Relaxed structures from a DFT study of interstitial F in amorphous Ga-Zn oxide (Ga:Zn = 1:1)

They can include metastable forms and reference structures, such as a clean host or a free molecule. Learned potentials proposed many of the starting structures, and made any amorphous part.

A periodic cell (FGa36O90Zn36, charge -1), relaxed in r2SCAN:
163
Lattice="12.6973 0 0 0 12.6973 0 0 0 12.6973" pbc="T T T"
O 10.902 9.701 0.024
O 0.204 11.998 0.008
O 5.443 1.046 0.095
O 8.05 1.035 0.083
Zn 7.092 7.293 0.094
O 0.451 7.243 0.279
Zn 6.692 2.511 0.419
Zn 3.67 1.047 0.723
O 7.278 11.313 0.915
O 3.015 11.914 0.929
Ga 0.549 5.507 1.018
Zn 12.028 8.757 1.268
O 7.962 8.496 1.372
O 10.336 12.46 1.389
O 5.856 6.261 1.465
Ga 8.475 12.656 1.534
Ga 11.333 1.468 1.625
Zn 10.046 4.613 1.611
Zn 1.327 11.549 1.68
O 3.149 8.233 1.761
O 0.446 1.684 1.999
O 7.035 3.395 2.112
O 1.886 4.784 2.071
O 11.788 5.352 2.144
Ga 6.97 9.86 2.106
O 0.614 9.854 2.193
O 8.672 5.821 2.331
O 10.273 2.819 2.375
Zn 1.985 2.899 2.352
O 3.425 1.691 2.532
Ga 6.928 5.187 2.52
Zn 4.709 7.438 2.61
O 10.781 7.974 2.563
Ga 8.986 7.631 2.656
Ga 1.858 8.717 2.941
O 7.829 0.721 3.061
O 5.636 9.086 3.106
Ga 11.808 6.676 3.41
O 0.923 7.166 3.382
O 8.066 10.622 3.361
O 4.912 11.835 3.542
Ga 7.365 2.41 3.618
Ga 2.147 5.616 3.706
O 1.841 12.261 3.711
Ga 3.607 0.393 3.795
O 11.237 0.787 3.806
Zn 0.478 0.998 3.839
Zn 6.753 12.077 3.934
F 3.281 3.958 4.115
O 3.651 6.598 4.103
Ga 10.367 2.419 4.176
O 6.352 5.22 4.248
Zn 4.472 10.086 4.309
O 8.384 7.955 4.422
O 2.535 9.621 4.428
O 8.711 2.933 4.769
Zn 10.719 11.906 4.849
O 6.033 2.301 4.884
Zn 5.044 3.956 4.992
Ga 1.457 10.976 4.998
O 0.991 5.125 5.055
O 11.189 6.486 5.094
Ga 8.217 9.828 5.052
O 1.366 2.01 5.187
O 12.399 10.911 5.315
Zn 7.175 6.532 5.372
O 11.436 3.262 5.478
O 9.99 10.145 5.461
O 3.864 0.587 5.645
O 7.231 11.421 5.692
Ga 0.585 3.527 5.796
Ga 3.935 6.529 5.928
Zn 9.732 7.471 5.91
O 9.758 0.424 6.072
Zn 5.595 0.898 6.213
Zn 0.356 6.649 6.157
O 5.555 7.363 6.18
Zn 10.49 4.867 6.427
O 4.57 10.02 6.357
O 8.716 5.879 6.461
Ga 11.496 9.709 6.511
Zn 2.286 1.108 6.606
Zn 7.905 2.853 6.557
O 4.292 4.798 6.667
O 2.357 7.066 6.651
O 7.677 8.997 6.789
O 1.841 11.684 6.822
Ga 8.294 12.374 6.842
Zn 10.882 1.726 6.894
O 12.687 8.399 7.039
Ga 5.856 8.919 7.102
O 7.113 1.045 7.356
O 9.735 3.193 7.473
Ga 3.378 10.771 7.527
O 12.483 1.002 7.635
O 0.92 3.656 7.607
O 11.764 5.882 7.627
O 10.184 8.377 7.646
O 6.878 3.826 7.815
O 11.451 10.932 7.901
Ga 0.239 11.963 7.913
Ga 5.399 4.812 8.187
Zn 8.02 5.504 8.189
Ga 8.794 9.458 8.224
Ga 2.31 7.773 8.31
O 8.594 11.293 8.258
Zn 2.709 3.608 8.402
O 2.595 1.588 8.464
Ga 11.742 7.597 8.572
O 2.457 9.578 8.566
O 4.411 11.836 8.613
O 6.348 6.298 8.758
Zn 0.366 2.241 8.975
O 5.888 9.128 8.964
Zn 12.678 5.004 9.074
O 3.777 7.058 9.208
Zn 6.987 1.262 9.347
Ga 9.638 3.274 9.289
O 1.057 6.934 9.415
Ga 3.698 0.567 9.532
O 4.23 4.197 9.507
O 8.893 4.869 9.757
Ga 5.462 7.504 9.818
Zn 11.172 10.594 9.81
Zn 5.625 10.829 9.835
O 0.487 11.674 9.76
O 5.163 1.614 9.927
O 8.776 1.796 9.906
O 11.437 3.399 9.884
O 1.601 4.294 10.02
O 12.215 8.973 9.963
O 9.186 9.572 10.055
Zn 1.293 9.855 10.109
O 11.25 6.507 10.23
Zn 8.671 11.499 10.201
Zn 2.764 5.857 10.333
O 6.959 12.207 10.475
O 0.714 1.799 10.848
Ga 4.737 3.062 10.974
O 10.359 11.995 11.046
O 2.817 12.456 10.971
Ga 9.743 5.816 11.055
Zn 0 7.439 11.137
Ga 0.977 0.04 11.208
Zn 9.517 1.158 11.547
Ga 1.682 3.251 11.521
O 5.619 7.3 11.594
O 2.343 9.516 11.69
O 5.142 10.851 11.741
Ga 11.506 3.401 11.762
Zn 9.591 8.765 11.764
O 8.772 7.103 11.852
O 3.264 2.635 12.079
O 5.866 3.968 12.052
Ga 3.374 10.973 12.118
O 3.009 6.01 12.209
O 10.213 4.575 12.342
Ga 6.331 12.26 12.266
O 11.068 1.807 12.491
O 0.367 4.097 12.5
Zn 4.878 5.628 12.509
Zn 2.567 7.833 12.687
Ga 11.121 11.511 12.68

A periodic cell (FGa36O90Zn36, charge -1), relaxed in HSE06:
163
Lattice="12.6973 0 0 0 12.6973 0 0 0 12.6973" pbc="T T T"
Zn 2.564 7.836 0.003
O 10.901 9.71 0.024
O 0.198 12.003 0.006
O 5.449 1.034 0.1
O 8.047 1.032 0.082
Zn 7.112 7.287 0.089
O 0.448 7.235 0.274
Zn 6.687 2.51 0.422
Zn 3.682 1.038 0.733
O 7.275 11.312 0.919
O 3.009 11.908 0.92
Ga 0.545 5.507 1.018
Zn 12.019 8.761 1.273
O 7.96 8.493 1.379
O 10.33 12.471 1.382
O 5.864 6.261 1.462
Ga 8.47 12.658 1.528
Ga 11.33 1.477 1.628
Zn 10.049 4.622 1.612
Zn 1.327 11.538 1.673
O 3.137 8.227 1.775
O 0.435 1.699 2.009
O 7.037 3.397 2.116
O 1.875 4.794 2.078
O 11.789 5.365 2.143
Ga 6.973 9.855 2.105
O 0.617 9.847 2.196
O 8.671 5.827 2.327
O 10.282 2.828 2.381
Zn 1.983 2.905 2.353
O 3.414 1.685 2.534
Ga 6.932 5.188 2.514
Zn 4.707 7.438 2.607
O 10.778 7.97 2.568
Ga 8.985 7.633 2.659
O 7.82 0.722 3.049
Ga 1.853 8.714 2.953
O 5.625 9.097 3.088
Ga 11.808 6.679 3.413
O 0.919 7.17 3.404
O 8.063 10.613 3.359
Ga 7.368 2.407 3.615
O 4.907 11.847 3.559
Ga 2.141 5.618 3.711
O 1.838 12.265 3.72
Ga 3.601 0.399 3.803
O 11.232 0.792 3.807
Zn 0.475 1.002 3.84
Zn 6.757 12.069 3.922
F 3.279 3.955 4.105
O 3.648 6.589 4.106
Ga 10.37 2.422 4.176
O 6.359 5.233 4.237
Zn 4.469 10.093 4.305
O 8.386 7.96 4.422
O 2.529 9.63 4.428
O 8.713 2.915 4.768
O 6.037 2.311 4.876
Zn 10.722 11.907 4.854
Zn 5.047 3.97 4.971
Ga 1.456 10.981 5.001
O 0.994 5.117 5.061
O 11.19 6.486 5.092
Ga 8.227 9.831 5.051
O 1.345 2.011 5.202
O 12.401 10.909 5.313
Zn 7.176 6.537 5.373
O 11.431 3.261 5.483
O 9.999 10.134 5.46
O 3.86 0.609 5.644
O 7.247 11.423 5.68
Ga 0.576 3.529 5.808
Ga 3.941 6.534 5.927
Zn 9.732 7.468 5.908
O 9.757 0.42 6.075
Zn 5.591 0.93 6.209
Zn 0.359 6.651 6.156
O 5.554 7.377 6.176
Zn 10.49 4.872 6.431
O 4.573 10.026 6.364
O 8.716 5.881 6.468
Ga 11.505 9.713 6.51
Zn 2.28 1.104 6.606
Zn 7.916 2.85 6.564
O 4.31 4.81 6.652
O 2.367 7.065 6.655
O 7.677 9.011 6.791
O 1.838 11.677 6.827
Ga 8.291 12.377 6.835
Zn 10.88 1.722 6.891
O 12.683 8.399 7.037
Ga 5.859 8.925 7.101
O 7.112 1.04 7.356
O 9.739 3.191 7.486
Ga 3.375 10.761 7.531
O 0.909 3.651 7.617
O 11.77 5.89 7.625
O 10.188 8.38 7.643
O 12.472 0.995 7.655
O 6.873 3.823 7.81
O 11.464 10.928 7.898
Ga 0.243 11.964 7.92
Ga 5.394 4.806 8.178
Zn 8.01 5.493 8.194
Ga 8.81 9.471 8.206
O 8.606 11.3 8.245
Ga 2.318 7.762 8.312
Zn 2.696 3.584 8.424
O 2.6 1.577 8.465
Ga 11.743 7.601 8.564
O 2.453 9.566 8.556
O 4.394 11.823 8.626
O 6.338 6.291 8.746
Zn 0.339 2.244 8.985
O 5.88 9.121 8.96
Zn 12.679 5.012 9.075
O 3.778 7.056 9.214
Ga 9.636 3.274 9.297
Zn 6.986 1.255 9.351
O 1.067 6.928 9.418
Ga 3.696 0.56 9.536
O 4.232 4.185 9.496
O 8.9 4.87 9.759
Ga 5.466 7.495 9.809
Zn 11.181 10.593 9.806
Zn 5.62 10.82 9.84
O 0.486 11.668 9.763
O 5.157 1.606 9.932
O 8.774 1.803 9.917
O 11.432 3.399 9.895
O 1.602 4.287 10.025
O 12.217 8.965 9.96
O 9.191 9.581 10.037
Zn 1.298 9.848 10.102
O 11.252 6.501 10.22
Zn 8.676 11.504 10.184
Zn 2.76 5.856 10.338
O 6.961 12.195 10.48
O 0.713 1.79 10.851
Ga 4.729 3.058 10.969
O 2.809 12.45 10.967
Ga 9.75 5.817 11.052
Zn -0.001 7.427 11.129
O 10.356 11.993 11.051
Ga 0.975 0.034 11.207
Ga 1.676 3.241 11.52
Zn 9.519 1.158 11.555
O 5.65 7.289 11.578
Zn 9.599 8.778 11.74
O 2.346 9.517 11.688
O 5.137 10.852 11.743
Ga 11.508 3.408 11.768
O 8.798 7.109 11.852
O 5.857 3.957 12.044
O 3.259 2.629 12.068
Ga 3.372 10.973 12.113
O 3.026 6.022 12.204
O 10.221 4.583 12.341
Ga 6.331 12.252 12.266
O 11.065 1.821 12.498
O 0.371 4.098 12.498
Zn 4.893 5.633 12.502
Ga 11.118 11.516 12.683
